Relaxed surfaces of La2PdSe3 (Pnma)

Miller indices refer to the conventional cell with roughly a = 8.6 Å, b = 4.2 Å, c = 16.6 Å. A slab's termination, or an adsorbate's site, needn't be the most stable one. Unless it was free, the lattice is the bulk crystal's, which may come from another functional.

A (101) slab (16 La, 8 Pd and 24 Se atoms), relaxed in r2SCAN+rVV10:
48
Lattice="4.2186 0 0 0 18.6013 0 0 0 32.7773" pbc="T T F"
Se 3.164 6.53 8.94
La 1.055 8.771 9.004
Se 3.164 10.839 9.05
Se 3.164 14.274 10.035
La 1.055 16.246 10.95
La 1.055 12.178 11.017
La 1.055 5.576 11.105
Pd 3.164 7.791 11.149
Se 3.164 18.125 11.59
Se 1.055 2.862 11.781
Se 1.055 9.067 11.92
Pd 1.055 0.419 12.644
Pd 3.164 14.222 12.58
Se 3.164 5.829 13.172
Se 3.164 11.73 13.272
Se 1.055 15.23 13.662
La 3.164 2.792 13.895
La 3.164 8.708 14.197
Pd 1.055 5.982 14.543
La 3.164 17.204 14.562
Se 1.055 0.694 15.112
La 1.055 12.852 15.457
Se 1.055 3.916 16.139
Se 1.055 7.869 16.182
Se 3.164 10.732 16.595
Se 3.164 14.686 16.639
La 3.164 5.749 17.32
Se 3.164 17.907 17.666
La 1.055 1.398 18.215
Pd 3.164 12.619 18.234
La 1.055 9.893 18.58
La 1.055 15.809 18.882
Se 3.164 3.371 19.115
Se 1.055 6.872 19.505
Se 1.055 12.772 19.605
Pd 3.164 18.182 20.133
Pd 1.055 4.379 20.197
Se 3.164 9.534 20.857
Se 3.164 15.739 20.996
Se 1.055 0.476 21.187
Pd 1.055 10.81 21.628
La 3.164 13.026 21.672
La 3.164 2.356 21.828
La 3.164 6.423 21.761
Se 1.055 4.328 22.742
Se 1.055 7.762 23.728
La 3.164 9.83 23.773
Se 1.055 12.072 23.837

A (100) slab (16 La, 8 Pd and 24 Se atoms), relaxed in r2SCAN+rVV10:
48
Lattice="4.2186 0 0 0 16.5334 0 0 0 32.2195" pbc="T T F"
Se 1.055 14.351 7.829
Se 3.164 9.455 8.206
Se 1.055 5.094 8.786
La 1.055 11.624 8.812
Pd 1.055 2.673 9.212
La 3.164 15.547 9.529
La 1.055 7.765 9.856
Pd 3.164 10.121 10.631
Se 3.164 12.798 10.624
Se 1.055 0.785 10.685
La 3.164 3.942 10.726
Se 3.164 6.728 11.685
Se 1.055 9.992 12.099
Se 3.164 15.361 12.798
Pd 1.055 6.005 12.923
La 1.055 13.014 12.911
Se 1.055 3.473 13.181
La 3.164 8.79 13.882
La 1.055 0.554 14.06
Se 3.164 11.79 14.682
La 3.164 4.617 15.109
Pd 3.164 14.322 15.122
Se 1.055 7.1 15.195
Se 3.164 1.653 15.846
Se 1.055 14.881 16.374
Se 3.164 9.434 17.025
Pd 1.055 2.211 17.097
La 1.055 11.917 17.111
Se 1.055 4.743 17.538
La 3.164 15.98 18.159
La 1.055 7.743 18.337
Se 3.164 13.06 19.038
La 3.164 3.52 19.308
Pd 3.164 10.528 19.297
Se 1.055 1.173 19.422
Se 3.164 6.541 20.121
Se 1.055 9.805 20.535
La 1.055 12.591 21.493
Se 3.164 15.748 21.535
Se 1.055 3.735 21.596
Pd 1.055 6.413 21.589
La 3.164 8.768 22.364
La 1.055 0.986 22.69
Pd 3.164 13.861 23.007
La 3.164 4.909 23.407
Se 3.164 11.439 23.433
Se 1.055 7.079 24.013
Se 3.164 2.182 24.391

A (001) slab (8 La, 4 Pd and 12 Se atoms), relaxed in r2SCAN+rVV10 with the first 10 atoms held:
24
Lattice="4.2186 0 0 0 8.5238 0 0 0 30.8207" pbc="T T F"
Pd 1.055 1.049 12.218
La 3.164 3.524 13.617
Se 1.055 5.867 13.571
Se 1.055 1.605 14.734
La 3.164 7.786 14.688
Pd 1.055 5.31 16.087
Se 3.164 4.028 16.623
Se 1.055 7.65 17.076
La 1.055 2.288 17.817
La 3.164 6.236 18.755
Se 1.055 0.374 8.219
Pd 3.164 7.585 8.194
Se 3.164 5.104 8.687
La 3.164 2.031 9.594
La 1.055 6.468 10.298
Se 1.055 3.393 11.3
Se 3.164 8.261 11.708
Se 3.164 0.883 19.636
Se 1.055 4.488 19.927
Pd 3.164 3.258 20.732
La 1.055 0.8 21.91
Se 3.164 7.076 22.488
La 1.055 4.899 22.733
Se 3.164 2.738 23.239
